Relaxed structures from a DFT study of Ge on Si's site next to N on O's site in SiO2 (P3221)

They can include metastable forms, forms that only their symmetry keeps from distorting, and reference structures, such as a clean host or a free molecule. Many lattices were held, and may come from another functional. Learned potentials proposed many of the starting structures, and made any amorphous part.

A supercell with the defect (1 Ge, 1 N, 47 O and 23 Si atoms, net moment 1 μB), relaxed in r2SCAN:
72
Lattice="0 -8.5203 -5.416 0 8.5203 -5.416 9.8384 0 -5.416" pbc="T T T"
O 8.182 0.599 -13.8
O 8.724 3.102 -13.251
O 6.333 -1.175 -13.204
Si 9.687 -4.248 -12.649
Si 7.266 -0.003 -12.611
Si 9.648 4.259 -12.608
O 8.753 -3.102 -12.002
O 6.318 1.145 -11.992
O 8.712 5.409 -11.976
O 3.254 -0.608 -11.488
O 5.693 3.642 -11.48
O 8.214 -0.591 -11.44
Si 3.779 -1.985 -10.832
Si 8.715 -1.995 -10.825
Si 6.226 2.261 -10.828
Si 8.703 6.528 -10.806
O 7.666 -6.032 -10.175
O 5.244 -1.743 -10.196
O 7.676 2.506 -10.169
O 2.767 2.552 -10.206
O 2.786 -2.474 -9.657
O 7.706 -2.497 -9.662
O 0.304 1.788 -9.671
O 5.212 1.76 -9.675
O 7.756 6.022 -9.596
Si 8.682 -6.524 -9.017
Si 6.24 -2.262 -9.036
Si 1.322 -2.249 -9.019
Si 3.753 2.02 -9.04
Si 8.686 1.989 -9.017
Si 6.279 6.268 -8.993
O 5.697 -3.654 -8.416
O 0.772 -3.636 -8.409
O 3.192 0.638 -8.431
O 8.185 0.588 -8.39
O 5.697 4.883 -8.401
O 3.896 -5.535 -7.885
O 3.833 3.121 -7.86
O 8.757 3.107 -7.85
O 6.302 -1.166 -7.849
O 1.364 -1.135 -7.844
Si 4.77 -4.33 -7.276
Si 7.246 -0.016 -7.22
Si 2.263 0.06 -7.239
Si 4.774 4.266 -7.223
N 3.642 -3.141 -6.76
O 1.389 -7.355 -6.584
O 1.298 1.212 -6.647
O 6.315 1.157 -6.63
O 3.842 5.405 -6.567
O 0.788 -4.852 -6.065
O 5.707 3.64 -6.059
O 8.161 -0.612 -6.03
O 3.209 -0.417 -6.013
O 0.748 3.678 -6.012
Si 1.307 -6.235 -5.422
Ge 3.774 -1.949 -5.411
Si 6.225 2.242 -5.439
Si 1.28 2.274 -5.425
O 0.346 -1.784 -4.775
O 5.368 -1.664 -4.776
O 2.753 2.477 -4.801
O 0.342 6.775 -4.791
O 0.303 1.748 -4.251
O 5.208 1.677 -4.319
O 2.795 -2.526 -4.088
Si 3.756 1.912 -3.666
Si 1.292 -2.274 -3.556
O 3.194 0.541 -3.029
O 0.739 -3.659 -2.95
O 1.302 -1.153 -2.388
Si 2.286 -0.013 -1.806

A supercell with the defect (1 Ge, 1 N, 47 O and 23 Si atoms, net moment 1 μB), relaxed in HSE06:
72
Lattice="0 -8.5203 -5.416 0 8.5203 -5.416 9.8384 0 -5.416" pbc="T T T"
O 8.186 0.611 -13.79
O 8.733 3.112 -13.261
O 6.339 -1.163 -13.216
Si 9.693 -4.249 -12.65
Si 7.271 -0.001 -12.611
Si 9.655 4.259 -12.609
O 8.762 -3.113 -11.992
O 6.326 1.139 -11.983
O 8.721 5.398 -11.964
O 3.26 -0.622 -11.495
O 8.215 -0.604 -11.451
O 5.693 3.632 -11.488
Si 3.776 -1.993 -10.831
Si 8.71 -2.001 -10.825
Si 6.221 2.257 -10.828
Si 8.7 6.523 -10.805
O 7.653 -6.033 -10.163
O 5.229 -1.745 -10.182
O 7.66 2.508 -10.158
O 2.753 2.553 -10.192
O 2.771 -2.479 -9.67
O 7.693 -2.498 -9.674
O 0.289 1.788 -9.683
O 5.197 1.759 -9.688
O 7.741 6.024 -9.607
Si 8.678 -6.518 -9.017
Si 6.237 -2.258 -9.035
Si 1.319 -2.245 -9.02
Si 3.75 2.026 -9.039
Si 8.68 1.996 -9.018
Si 6.274 6.275 -8.993
O 0.773 -3.626 -8.4
O 5.706 -3.646 -8.407
O 3.199 0.649 -8.419
O 8.187 0.602 -8.382
O 5.703 4.894 -8.39
O 3.904 -5.523 -7.896
O 6.311 -1.159 -7.858
O 1.38 -1.131 -7.852
O 3.843 3.13 -7.87
O 8.762 3.116 -7.86
Si 4.779 -4.329 -7.279
Si 7.253 -0.016 -7.222
Si 2.273 0.058 -7.237
Si 4.782 4.264 -7.224
N 3.658 -3.141 -6.753
O 1.401 -7.366 -6.572
O 6.324 1.145 -6.618
O 1.308 1.2 -6.637
O 3.854 5.394 -6.558
O 0.792 -4.866 -6.077
O 5.714 3.627 -6.07
O 8.168 -0.625 -6.043
O 3.217 -0.431 -6.021
O 0.755 3.665 -6.025
Si 1.304 -6.241 -5.421
Ge 3.77 -1.951 -5.408
Si 6.222 2.236 -5.439
Si 1.276 2.267 -5.426
O 0.33 -1.781 -4.763
O 5.349 -1.67 -4.764
O 2.739 2.474 -4.788
O 0.328 6.777 -4.778
O 5.195 1.679 -4.329
O 0.286 1.751 -4.264
O 2.778 -2.526 -4.109
Si 3.754 1.919 -3.664
Si 1.288 -2.267 -3.558
O 3.204 0.552 -3.016
O 0.741 -3.645 -2.941
O 1.315 -1.144 -2.398
Si 2.297 -0.013 -1.804

A supercell with the defect (1 Ge, 1 N, 47 O and 23 Si atoms, net moment 1 μB), relaxed in PBEsol:
72
Lattice="0 -8.5203 -5.416 0 8.5203 -5.416 9.8384 0 -5.416" pbc="T T T"
O 8.177 0.577 -13.815
O 6.31 -1.186 -13.191
O 8.711 3.087 -13.231
Si 9.68 -4.249 -12.647
Si 7.252 -0.003 -12.611
Si 9.644 4.259 -12.61
O 8.735 -3.09 -12.019
O 6.298 1.162 -12.012
O 8.7 5.424 -11.994
O 3.25 -0.584 -11.469
O 5.688 3.669 -11.46
O 8.202 -0.572 -11.421
Si 3.783 -1.975 -10.832
Si 8.715 -1.99 -10.824
Si 6.229 2.271 -10.829
Si 8.709 6.536 -10.806
O 7.687 -6.018 -10.188
O 5.262 -1.727 -10.212
O 7.697 2.517 -10.19
O 2.786 2.554 -10.221
O 0.323 1.773 -9.653
O 5.233 1.752 -9.657
O 2.806 -2.483 -9.639
O 7.722 -2.51 -9.643
O 7.77 6.015 -9.584
Si 8.687 -6.532 -9.015
Si 1.328 -2.256 -9.014
Si 6.241 -2.264 -9.034
Si 3.758 2.011 -9.038
Si 8.691 1.984 -9.019
Si 6.276 6.263 -8.998
O 0.772 -3.659 -8.422
O 5.684 -3.668 -8.43
O 3.195 0.614 -8.444
O 8.183 0.569 -8.41
O 5.693 4.862 -8.421
O 3.88 -5.549 -7.86
O 6.286 -1.176 -7.829
O 1.347 -1.145 -7.825
O 3.815 3.108 -7.842
O 8.74 3.095 -7.834
Si 4.753 -4.323 -7.268
Si 7.242 -0.013 -7.22
Si 2.261 0.057 -7.235
Si 4.766 4.266 -7.224
N 3.614 -3.128 -6.78
O 1.29 1.225 -6.66
O 1.368 -7.344 -6.605
O 6.303 1.173 -6.646
O 3.827 5.42 -6.585
O 0.784 -4.834 -6.044
O 8.165 -0.589 -6.015
O 3.209 -0.402 -5.992
O 0.751 3.7 -5.997
O 5.706 3.663 -6.042
Si 1.309 -6.232 -5.422
Ge 3.777 -1.951 -5.421
Si 1.289 2.283 -5.424
Si 6.231 2.252 -5.438
O 0.362 -1.774 -4.791
O 5.379 -1.657 -4.797
O 2.775 2.494 -4.813
O 0.36 6.783 -4.802
O 5.229 1.671 -4.3
O 0.324 1.741 -4.236
O 2.815 -2.542 -4.084
Si 3.761 1.908 -3.663
Si 1.298 -2.283 -3.564
O 0.738 -3.683 -2.972
O 3.192 0.521 -3.045
O 1.293 -1.171 -2.376
Si 2.279 -0.013 -1.808

A supercell with the defect (1 Ge, 1 N, 47 O and 23 Si atoms, net moment 1 μB), relaxed in RPBE:
72
Lattice="0 -8.5203 -5.416 0 8.5203 -5.416 9.8384 0 -5.416" pbc="T T T"
O 8.173 0.563 -13.831
O 6.297 -1.195 -13.177
O 8.695 3.079 -13.221
Si 9.671 -4.249 -12.646
Si 7.245 -0.001 -12.613
Si 9.634 4.259 -12.609
O 8.719 -3.083 -12.027
O 6.284 1.171 -12.023
O 8.68 5.43 -12.004
O 3.252 -0.567 -11.46
O 8.205 -0.554 -11.414
O 5.693 3.688 -11.445
Si 3.784 -1.97 -10.833
Si 8.719 -1.981 -10.824
Si 6.235 2.277 -10.827
Si 8.707 6.541 -10.807
O 7.705 -6.008 -10.205
O 5.274 -1.724 -10.223
O 7.714 2.525 -10.2
O 2.802 2.565 -10.233
O 2.815 -2.488 -9.629
O 7.738 -2.511 -9.63
O 5.25 1.744 -9.645
O 0.339 1.765 -9.642
O 7.785 6.005 -9.57
Si 8.69 -6.537 -9.018
Si 1.325 -2.259 -9.017
Si 6.244 -2.272 -9.034
Si 3.763 2.005 -9.039
Si 8.696 1.976 -9.018
Si 6.282 6.255 -8.994
O 3.192 0.597 -8.462
O 0.767 -3.672 -8.433
O 5.691 -3.691 -8.444
O 8.178 0.552 -8.421
O 5.692 4.845 -8.431
O 3.87 -5.561 -7.84
O 6.264 -1.185 -7.818
O 1.327 -1.149 -7.817
O 3.802 3.095 -7.828
O 8.727 3.083 -7.82
Si 4.755 -4.327 -7.268
Si 7.228 -0.013 -7.22
Si 2.252 0.059 -7.24
Si 4.757 4.266 -7.223
N 3.602 -3.13 -6.789
O 1.282 1.237 -6.669
O 6.285 1.183 -6.658
O 1.356 -7.334 -6.617
O 3.808 5.426 -6.595
O 0.783 -4.816 -6.032
O 8.159 -0.573 -6.005
O 3.211 -0.385 -5.993
O 0.748 3.717 -5.985
O 5.705 3.682 -6.029
Si 1.315 -6.225 -5.422
Ge 3.782 -1.946 -5.419
Si 1.294 2.292 -5.422
Si 6.235 2.26 -5.438
O 0.378 -1.765 -4.804
O 5.401 -1.649 -4.805
O 2.789 2.511 -4.817
O 0.37 6.793 -4.817
O 5.247 1.669 -4.284
O 0.34 1.731 -4.224
O 2.825 -2.557 -4.07
Si 3.767 1.905 -3.659
Si 1.3 -2.289 -3.563
O 3.194 0.507 -3.056
O 0.733 -3.696 -2.982
O 1.28 -1.176 -2.366
Si 2.273 -0.011 -1.809
